Relaxed structures: P63/mmc Co(0001) on I4/mmm MoSi2(101)

8 cells of Co(0001) on 3 of MoSi2(101), with [5-1-40] along [1-3-1]; the film is strained by −1.1% and −2.8% in the plane and +2.1% along its normal. The learned potential PET-MAD placed the film on the substrate, for up to three pairs of terminations. DFT then relaxed up to 6 Å on each side of the interface, with the rest of the substrate held and the rest of the film rigid, and the same atoms of each slab alone.

The interface (Co48Mo12Si24), relaxed in r2SCAN+rVV10:
84
Lattice="4.7969 4.2231 0 -4.7969 4.2231 0 0 0 35.84" pbc="T T F"
Si -1.598 3.076 6.691
Si 1.599 3.076 6.691
Si 0 7.3 6.691
Mo -3.196 4.865 7.588
Mo 0.002 4.865 7.588
Mo 3.199 4.865 7.588
Si 0.002 2.41 8.494
Si -1.597 6.633 8.494
Si 1.601 6.633 8.494
Si 0 0.005 9.467
Si -1.599 4.228 9.467
Si 1.599 4.228 9.467
Mo -1.599 1.795 10.489
Mo 1.599 1.795 10.489
Mo 0 6.018 10.489
Si -3.198 3.598 11.459
Si 0 3.598 11.459
Si 3.198 3.598 11.459
Si 0 1.196 12.426
Si -1.598 5.421 12.427
Si 1.598 5.421 12.427
Mo -1.597 3.001 13.425
Mo 1.597 3.001 13.425
Mo 0 7.217 13.415
Si -3.194 4.786 14.419
Si 0.001 4.797 14.424
Si 3.193 4.789 14.421
Si 0.003 2.403 15.358
Si -1.628 6.622 15.362
Si 1.626 6.619 15.365
Mo 0.003 8.379 16.309
Mo -1.595 4.166 16.386
Mo 1.593 4.172 16.388
Si -0.012 6.026 17.097
Si -1.537 1.722 17.181
Si 1.549 1.718 17.181
Co 1.259 7.223 18.82
Co -1.157 7.225 18.872
Co 0.045 0.879 18.958
Co 0.05 4.994 19.017
Co -1.156 2.986 19.053
Co 1.255 2.986 19.058
Co -2.317 5.066 19.054
Co 2.412 5.055 19.066
Co 0.053 7.892 20.899
Co -1.143 1.557 20.985
Co 1.242 1.557 20.984
Co -2.363 3.668 20.99
Co 0.049 3.678 21.024
Co 2.46 3.667 21.004
Co -1.146 5.809 20.967
Co 1.243 5.813 20.965
Co 0.05 0.834 23.045
Co -2.342 5.067 23.046
Co 2.441 5.069 23.049
Co 1.25 2.949 23.063
Co -1.152 2.951 23.06
Co 0.051 5.068 23.065
Co -1.145 7.182 23.052
Co 1.245 7.183 23.053
Co -1.15 1.563 25.047
Co 1.249 1.563 25.047
Co -2.349 3.675 25.047
Co 0.05 3.675 25.047
Co 2.448 3.675 25.047
Co -1.15 5.786 25.047
Co 1.249 5.786 25.047
Co 0.05 7.898 25.047
Co 0.05 0.859 27.091
Co -1.15 2.971 27.091
Co 1.249 2.971 27.091
Co -2.349 5.082 27.091
Co 0.05 5.082 27.091
Co 2.448 5.082 27.091
Co -1.15 7.194 27.091
Co 1.249 7.194 27.091
Co -1.15 1.563 29.135
Co 1.249 1.563 29.135
Co -2.349 3.675 29.135
Co 0.05 3.675 29.135
Co 2.448 3.675 29.135
Co -1.15 5.786 29.135
Co 1.249 5.786 29.135
Co 0.05 7.898 29.135

The strained slab of P63/mmc Co(0001) alone (Co48), relaxed in r2SCAN+rVV10:
48
Lattice="4.7969 4.2231 0 -4.7969 4.2231 0 0 0 24" pbc="T T F"
Co 0.05 0.838 6.999
Co -1.149 2.949 6.999
Co 1.249 2.949 6.999
Co -2.349 5.061 6.999
Co 0.05 5.061 6.999
Co 2.448 5.061 6.999
Co -1.15 7.172 6.999
Co 1.249 7.172 6.999
Co -1.15 1.551 8.948
Co 1.249 1.551 8.948
Co -2.349 3.663 8.948
Co 0.05 3.663 8.948
Co 2.448 3.663 8.948
Co -1.15 5.774 8.948
Co 1.249 5.774 8.948
Co 0.05 7.886 8.948
Co 0.05 0.831 11.031
Co -1.149 2.943 11.031
Co 1.249 2.943 11.031
Co -2.349 5.054 11.031
Co 0.05 5.054 11.031
Co 2.448 5.054 11.031
Co -1.149 7.166 11.031
Co 1.249 7.166 11.031
Co -1.15 1.545 13.022
Co 1.249 1.545 13.022
Co -2.349 3.657 13.022
Co 0.05 3.657 13.022
Co 2.448 3.657 13.022
Co -1.15 5.768 13.022
Co 1.249 5.768 13.022
Co 0.05 7.88 13.022
Co 0.05 0.842 15.066
Co -1.15 2.953 15.066
Co 1.249 2.953 15.066
Co -2.349 5.065 15.066
Co 0.05 5.065 15.066
Co 2.448 5.065 15.066
Co -1.15 7.176 15.066
Co 1.249 7.176 15.066
Co -1.15 1.545 17.11
Co 1.249 1.545 17.11
Co -2.349 3.657 17.11
Co 0.05 3.657 17.11
Co 2.448 3.657 17.11
Co -1.15 5.768 17.11
Co 1.249 5.768 17.11
Co 0.05 7.88 17.11
